Relaxed structures from a DFT study of SiBrI adsorbed on Si-terminated Mo3Si(110)

They can include metastable forms and reference structures, such as a clean host or a free molecule. Learned potentials proposed many of the starting structures, and made any amorphous part.

A slab (BrIMo48Si25), relaxed in rev-vdW-DF2 with the first 32 atoms held:
75
Lattice="11.9807 0 0 -3.9936 11.2955 0 0 0 22.5" pbc="T T F"
Si 5.99 0 6
Si 9.984 1.412 6
Si 1.997 2.824 6
Si 5.99 4.236 6
Si -1.997 5.648 6
Si 1.997 7.06 6
Si 5.99 8.472 6
Si -1.997 9.884 6
Mo 0.499 0.706 6.865
Mo 3.494 0.706 6.865
Mo -0.499 3.53 6.865
Mo 8.486 3.53 6.865
Mo 4.493 6.354 6.865
Mo 7.488 6.354 6.865
Mo 0.499 9.178 6.865
Mo 3.494 9.178 6.865
Mo 7.987 0.706 7.729
Mo 5.99 2.118 7.729
Mo 3.994 3.53 7.729
Mo 1.997 4.942 7.729
Mo 0 6.354 7.729
Mo -1.997 7.766 7.729
Mo 7.987 9.178 7.729
Mo 5.99 10.589 7.729
Mo 1.498 2.118 8.594
Mo 10.483 2.118 8.594
Mo 6.489 4.942 8.594
Mo 9.485 4.942 8.594
Mo 2.496 7.766 8.594
Mo 5.491 7.766 8.594
Mo -1.498 10.589 8.594
Mo 1.498 10.589 8.594
Si 0.005 0.014 9.439
Si 3.998 1.403 9.446
Si 7.984 2.827 9.43
Si -0.005 4.218 9.44
Si 4.005 5.654 9.438
Si 7.978 7.048 9.432
Si 0.002 8.48 9.428
Si 3.98 9.88 9.437
Mo 9.415 0.64 10.317
Mo 5.443 3.438 10.324
Mo 2.579 3.594 10.322
Mo 1.435 6.263 10.313
Mo -1.436 6.437 10.316
Mo -2.558 9.093 10.318
Mo 6.546 9.27 10.32
Mo 6.535 0.801 10.35
Mo 5.998 6.362 11.15
Mo 1.984 9.145 11.133
Mo 1.99 0.699 11.163
Mo -0.002 2.116 11.161
Mo 9.986 3.532 11.162
Mo 7.99 4.945 11.155
Mo 3.996 7.761 11.153
Mo -0.019 10.578 11.154
Mo 0.46 4.885 12.113
Mo 3.559 5.026 12.087
Mo 8.438 7.699 12.102
Mo -0.456 7.825 12.105
Mo 4.451 10.497 12.067
Mo 7.527 10.657 12.119
Mo 4.401 2.006 12.196
Mo 7.585 2.283 12.198
Si 9.942 1.346 12.702
Si 2.03 2.903 12.684
Si 5.935 4.194 12.685
Si -1.951 5.712 12.686
Si 1.955 6.99 12.685
Si 6.037 8.533 12.691
Si -2.051 9.817 12.692
Si 2.007 11.238 12.669
Si 6.907 1.327 14.366
I 4.445 1.858 15.146
Br 7.918 0.412 16.169

A slab (BrIMo48Si25), relaxed in rev-vdW-DF2 with the first 32 atoms held:
75
Lattice="11.9807 0 0 -3.9936 11.2955 0 0 0 22.5" pbc="T T F"
Si 5.99 0 6
Si 9.984 1.412 6
Si 1.997 2.824 6
Si 5.99 4.236 6
Si -1.997 5.648 6
Si 1.997 7.06 6
Si 5.99 8.472 6
Si -1.997 9.884 6
Mo 0.499 0.706 6.865
Mo 3.494 0.706 6.865
Mo -0.499 3.53 6.865
Mo 8.486 3.53 6.865
Mo 4.493 6.354 6.865
Mo 7.488 6.354 6.865
Mo 0.499 9.178 6.865
Mo 3.494 9.178 6.865
Mo 7.987 0.706 7.729
Mo 5.99 2.118 7.729
Mo 3.994 3.53 7.729
Mo 1.997 4.942 7.729
Mo 0 6.354 7.729
Mo -1.997 7.766 7.729
Mo 7.987 9.178 7.729
Mo 5.99 10.589 7.729
Mo 1.498 2.118 8.594
Mo 10.483 2.118 8.594
Mo 6.489 4.942 8.594
Mo 9.485 4.942 8.594
Mo 2.496 7.766 8.594
Mo 5.491 7.766 8.594
Mo -1.498 10.589 8.594
Mo 1.498 10.589 8.594
Si 0.014 0.019 9.443
Si 3.994 1.415 9.448
Si 7.991 2.82 9.436
Si -0.008 4.23 9.436
Si 4.003 5.653 9.436
Si 7.985 7.065 9.436
Si -0.001 8.47 9.447
Si 3.982 9.866 9.44
Mo 9.416 0.63 10.3
Mo 6.543 0.78 10.306
Mo 2.562 3.618 10.318
Mo 1.435 6.263 10.316
Mo -2.554 9.105 10.313
Mo 6.563 9.256 10.298
Mo 5.474 3.453 10.369
Mo -1.478 6.436 10.364
Mo 9.978 3.516 11.117
Mo 7.989 4.945 11.12
Mo 5.997 6.371 11.126
Mo 2.004 0.714 11.16
Mo 0.007 2.132 11.158
Mo 3.981 7.751 11.151
Mo 1.986 9.169 11.156
Mo -0.002 10.59 11.154
Mo 4.452 2.041 12.1
Mo 7.577 2.207 12.145
Mo 0.46 4.879 12.11
Mo 3.548 5.002 12.11
Mo -0.455 7.845 12.096
Mo 4.441 10.511 12.06
Mo 7.528 10.669 12.08
Mo 8.383 7.677 12.162
Si 6.042 0.066 12.681
Si 9.968 1.341 12.678
Si 2.052 2.892 12.693
Si 1.948 6.989 12.69
Si 5.997 8.561 12.652
Si -2.056 9.816 12.687
Si 5.974 4.232 12.805
Si -1.944 5.642 12.784
Si 7.984 5.058 13.913
Br 7.792 7.421 14.831
I 8.403 2.289 14.954

A slab (BrIMo48Si25), relaxed in rev-vdW-DF2 with the first 32 atoms held:
75
Lattice="11.9807 0 0 -3.9936 11.2955 0 0 0 22.5" pbc="T T F"
Si 5.99 0 6
Si 9.984 1.412 6
Si 1.997 2.824 6
Si 5.99 4.236 6
Si -1.997 5.648 6
Si 1.997 7.06 6
Si 5.99 8.472 6
Si -1.997 9.884 6
Mo 0.499 0.706 6.865
Mo 3.494 0.706 6.865
Mo -0.499 3.53 6.865
Mo 8.486 3.53 6.865
Mo 4.493 6.354 6.865
Mo 7.488 6.354 6.865
Mo 0.499 9.178 6.865
Mo 3.494 9.178 6.865
Mo 7.987 0.706 7.729
Mo 5.99 2.118 7.729
Mo 3.994 3.53 7.729
Mo 1.997 4.942 7.729
Mo 0 6.354 7.729
Mo -1.997 7.766 7.729
Mo 7.987 9.178 7.729
Mo 5.99 10.589 7.729
Mo 1.498 2.118 8.594
Mo 10.483 2.118 8.594
Mo 6.489 4.942 8.594
Mo 9.485 4.942 8.594
Mo 2.496 7.766 8.594
Mo 5.491 7.766 8.594
Mo -1.498 10.589 8.594
Mo 1.498 10.589 8.594
Si 3.988 1.394 9.441
Si 7.992 2.833 9.435
Si -0.006 4.223 9.429
Si 3.999 5.656 9.432
Si 7.969 7.055 9.442
Si 0.007 8.486 9.438
Si 3.989 9.867 9.437
Si 7.982 11.288 9.447
Mo 9.44 0.622 10.296
Mo 6.568 0.767 10.322
Mo 5.429 3.44 10.318
Mo 2.556 3.61 10.319
Mo 1.434 6.265 10.318
Mo -1.437 6.442 10.313
Mo -2.568 9.108 10.313
Mo 6.521 9.266 10.368
Mo 9.992 3.538 11.146
Mo 5.974 6.325 11.149
Mo 3.979 7.749 11.14
Mo 1.999 0.707 11.167
Mo 0.002 2.116 11.16
Mo 7.986 4.937 11.153
Mo 1.986 9.163 11.163
Mo 0.003 10.591 11.165
Mo 4.455 2.046 12.11
Mo 7.538 2.2 12.086
Mo 0.455 4.875 12.099
Mo 3.54 5.003 12.108
Mo 8.447 7.677 12.076
Mo -0.457 7.817 12.115
Mo 4.413 10.502 12.179
Mo 7.587 10.748 12.196
Si 6.043 0.058 12.706
Si 9.898 1.365 12.651
Si 2.047 2.886 12.688
Si 5.945 4.165 12.691
Si -1.952 5.705 12.684
Si 1.958 6.996 12.692
Si 6.052 8.429 12.716
Si -2.032 9.794 12.681
Si 5.213 9.913 14.417
I 7.483 10.916 15.168
Br 4.396 8.847 16.234

A slab (BrIMo48Si25), relaxed in rev-vdW-DF2 with the first 32 atoms held:
75
Lattice="11.9807 0 0 -3.9936 11.2955 0 0 0 22.5" pbc="T T F"
Si 5.99 0 6
Si 9.984 1.412 6
Si 1.997 2.824 6
Si 5.99 4.236 6
Si -1.997 5.648 6
Si 1.997 7.06 6
Si 5.99 8.472 6
Si -1.997 9.884 6
Mo 0.499 0.706 6.865
Mo 3.494 0.706 6.865
Mo -0.499 3.53 6.865
Mo 8.486 3.53 6.865
Mo 4.493 6.354 6.865
Mo 7.488 6.354 6.865
Mo 0.499 9.178 6.865
Mo 3.494 9.178 6.865
Mo 7.987 0.706 7.729
Mo 5.99 2.118 7.729
Mo 3.994 3.53 7.729
Mo 1.997 4.942 7.729
Mo 0 6.354 7.729
Mo -1.997 7.766 7.729
Mo 7.987 9.178 7.729
Mo 5.99 10.589 7.729
Mo 1.498 2.118 8.594
Mo 10.483 2.118 8.594
Mo 6.489 4.942 8.594
Mo 9.485 4.942 8.594
Mo 2.496 7.766 8.594
Mo 5.491 7.766 8.594
Mo -1.498 10.589 8.594
Mo 1.498 10.589 8.594
Si 0.006 0.004 9.447
Si 3.995 1.4 9.43
Si -0.007 4.233 9.425
Si 3.993 5.641 9.449
Si 7.976 7.045 9.443
Si 0.006 8.487 9.438
Si 3.983 9.87 9.444
Si 7.994 2.825 9.45
Mo 9.438 0.624 10.32
Mo 6.546 0.79 10.312
Mo 5.456 3.435 10.323
Mo 1.432 6.277 10.312
Mo -1.441 6.448 10.314
Mo -2.576 9.109 10.32
Mo 6.545 9.248 10.296
Mo 2.544 3.588 10.374
Mo 2.003 0.71 11.112
Mo -0.016 2.127 11.101
Mo 9.985 3.542 11.133
Mo 0.008 10.585 11.144
Mo 7.987 4.945 11.161
Mo 5.982 6.344 11.169
Mo 3.985 7.746 11.161
Mo 1.994 9.168 11.163
Mo 4.445 10.501 12.046
Mo 4.447 2.05 12.088
Mo 0.455 4.883 12.086
Mo 3.541 5.006 12.107
Mo 8.438 7.705 12.099
Mo -0.451 7.826 12.117
Mo 7.567 2.255 12.154
Mo 7.571 10.739 12.169
Si 6.049 0.078 12.682
Si 9.968 1.378 12.724
Si 5.935 4.169 12.706
Si -1.95 5.711 12.685
Si 1.946 6.99 12.696
Si 6.049 8.56 12.675
Si -2.02 9.802 12.688
Si 1.99 2.858 12.812
Si 1.057 0.834 13.694
I 8.689 2.31 14.894
Br 2.563 0.075 15.371

A slab (BrIMo48Si25), relaxed in rev-vdW-DF2 with the first 32 atoms held:
75
Lattice="11.9807 0 0 -3.9936 11.2955 0 0 0 22.5" pbc="T T F"
Si 5.99 0 6
Si 9.984 1.412 6
Si 1.997 2.824 6
Si 5.99 4.236 6
Si -1.997 5.648 6
Si 1.997 7.06 6
Si 5.99 8.472 6
Si -1.997 9.884 6
Mo 0.499 0.706 6.865
Mo 3.494 0.706 6.865
Mo -0.499 3.53 6.865
Mo 8.486 3.53 6.865
Mo 4.493 6.354 6.865
Mo 7.488 6.354 6.865
Mo 0.499 9.178 6.865
Mo 3.494 9.178 6.865
Mo 7.987 0.706 7.729
Mo 5.99 2.118 7.729
Mo 3.994 3.53 7.729
Mo 1.997 4.942 7.729
Mo 0 6.354 7.729
Mo -1.997 7.766 7.729
Mo 7.987 9.178 7.729
Mo 5.99 10.589 7.729
Mo 1.498 2.118 8.594
Mo 10.483 2.118 8.594
Mo 6.489 4.942 8.594
Mo 9.485 4.942 8.594
Mo 2.496 7.766 8.594
Mo 5.491 7.766 8.594
Mo -1.498 10.589 8.594
Mo 1.498 10.589 8.594
Si 0.014 0.004 9.437
Si 3.992 1.403 9.428
Si 7.995 2.835 9.43
Si -0.011 4.23 9.438
Si 3.999 5.666 9.44
Si 7.99 7.057 9.43
Si -0.003 8.481 9.445
Si 3.989 9.869 9.44
Mo 9.427 0.613 10.319
Mo 6.551 0.79 10.318
Mo 5.43 3.446 10.316
Mo 2.558 3.621 10.313
Mo 1.415 6.289 10.323
Mo -1.448 6.446 10.326
Mo 6.561 9.243 10.317
Mo -2.54 9.082 10.352
Mo 2.01 0.741 11.131
Mo 9.975 3.52 11.147
Mo -0.003 2.123 11.153
Mo 7.983 4.938 11.153
Mo 5.99 6.354 11.164
Mo 3.997 7.769 11.161
Mo 2.002 9.182 11.167
Mo 0.019 10.602 11.154
Mo 4.45 2.058 12.105
Mo 7.535 2.184 12.102
Mo 0.436 4.861 12.092
Mo 3.535 5 12.111
Mo 4.454 10.521 12.117
Mo 7.527 10.68 12.068
Mo 8.399 7.599 12.2
Mo -0.414 7.872 12.195
Si 6.043 0.066 12.691
Si 9.936 1.351 12.69
Si 2.039 2.894 12.685
Si 5.945 4.172 12.686
Si -1.946 5.677 12.682
Si 1.965 6.981 12.685
Si 6.036 8.538 12.704
Si -2.008 9.955 12.668
Si -2.782 8.498 14.352
Br -0.528 7.957 14.992
I 8.188 9.495 16.393
